Relaxed structures: Fm-3m Cu(100) on P4/nmm NdOCl(001)

5 cells of Cu(100) on 2 of NdOCl(001), with [031] along [110]; the film is strained by +1.0% and +1.0% in the plane and −1.4% along its normal. The learned potential PET-MAD placed the film on the substrate, for up to three pairs of terminations. DFT then relaxed up to 6 Å on each side of the interface, with the rest of the substrate held and the rest of the film rigid, and the same atoms of each slab alone.

The interface (Cl12Cu35Nd12O12), relaxed in r2SCAN+rVV10:
71
Lattice="4.0312 4.0312 0 -4.0312 4.0312 0 0 0 44.8" pbc="T T F"
Cl -2.016 4.033 6.64
Cl 2.015 4.033 6.64
Nd 0.002 2.016 8.078
Nd 0.002 6.047 8.078
O -2.011 2.016 9.321
O -4.026 4.032 9.323
O 0.005 4.032 9.323
O -2.011 6.048 9.321
Nd -2.013 4.033 10.561
Nd 2.018 4.033 10.561
Cl 0 2.016 11.953
Cl 0 6.047 11.953
Cl -2.016 4.031 13.685
Cl 2.016 4.031 13.685
Nd 0 2.016 15.015
Nd 0 6.047 15.015
O 0 0 16.201
O -2.016 2.016 16.201
O 2.016 2.016 16.201
O 0 4.031 16.201
Nd -2.016 4.031 17.387
Nd 2.016 4.031 17.387
Cl 0 2.016 18.718
Cl 0 6.047 18.718
Cl -2.016 4.031 20.45
Cl 2.016 4.031 20.45
Nd 0.001 2.015 21.784
Nd 0.001 6.046 21.784
O 0 0.001 22.966
O 0.001 4.029 22.965
O -2.013 6.046 22.966
O 2.015 6.046 22.965
Nd -2.014 4.03 24.157
Nd 2.016 4.031 24.156
Cl -0.002 2.017 25.446
Cl 0.005 6.043 25.446
Cu -0.431 0.769 27.829
Cu 0.375 3.238 27.826
Cu 1.207 5.633 27.825
Cu -1.262 6.439 27.83
Cu -2.042 4.022 27.9
Cu 1.987 4.021 29.525
Cu 1.174 1.609 29.56
Cu -1.229 2.4 29.559
Cu -0.422 4.834 29.559
Cu 0.369 7.237 29.56
Cu -0.431 0.79 31.312
Cu 0.376 3.219 31.312
Cu -2.043 4.02 31.322
Cu 1.187 5.632 31.313
Cu -1.242 6.439 31.312
Cu 1.182 1.601 33.072
Cu -1.237 2.408 33.072
Cu 1.988 4.02 33.072
Cu -0.43 4.826 33.072
Cu 0.376 7.245 33.072
Cu -0.43 0.795 34.799
Cu 0.376 3.214 34.799
Cu -2.043 4.02 34.799
Cu 1.182 5.633 34.799
Cu -1.237 6.439 34.799
Cu 1.18 1.599 36.553
Cu -1.238 2.405 36.553
Cu 1.987 4.018 36.553
Cu -0.432 4.824 36.553
Cu 0.374 7.243 36.553
Cu -0.431 0.792 38.246
Cu 0.375 3.211 38.246
Cu -2.044 4.017 38.246
Cu 1.181 5.63 38.246
Cu -1.238 6.436 38.246

The strained slab of Fm-3m Cu(100) alone (Cu35), relaxed in r2SCAN+rVV10:
35
Lattice="4.0312 4.0312 0 -4.0312 4.0312 0 0 0 24" pbc="T T F"
Cu -0.43 0.791 6.795
Cu 0.376 3.21 6.795
Cu -2.042 4.014 6.796
Cu 1.182 5.628 6.795
Cu -1.237 6.433 6.795
Cu 1.182 1.597 8.496
Cu -1.237 2.402 8.496
Cu 1.988 4.015 8.496
Cu -0.431 4.822 8.497
Cu 0.376 7.24 8.496
Cu -0.431 0.79 10.252
Cu 0.376 3.209 10.252
Cu -2.043 4.015 10.251
Cu 1.182 5.628 10.252
Cu -1.237 6.434 10.251
Cu 1.182 1.597 12.002
Cu -1.237 2.403 12.002
Cu 1.988 4.015 12.002
Cu -0.431 4.822 12.002
Cu 0.376 7.24 12.002
Cu -0.43 0.791 13.728
Cu 0.376 3.209 13.728
Cu -2.043 4.016 13.728
Cu 1.182 5.628 13.728
Cu -1.237 6.434 13.728
Cu 1.18 1.595 15.483
Cu -1.239 2.401 15.483
Cu 1.986 4.013 15.483
Cu -0.432 4.819 15.483
Cu 0.374 7.238 15.483
Cu -0.432 0.787 17.175
Cu 0.375 3.206 17.175
Cu -2.044 4.012 17.175
Cu 1.181 5.625 17.175
Cu -1.238 6.431 17.175
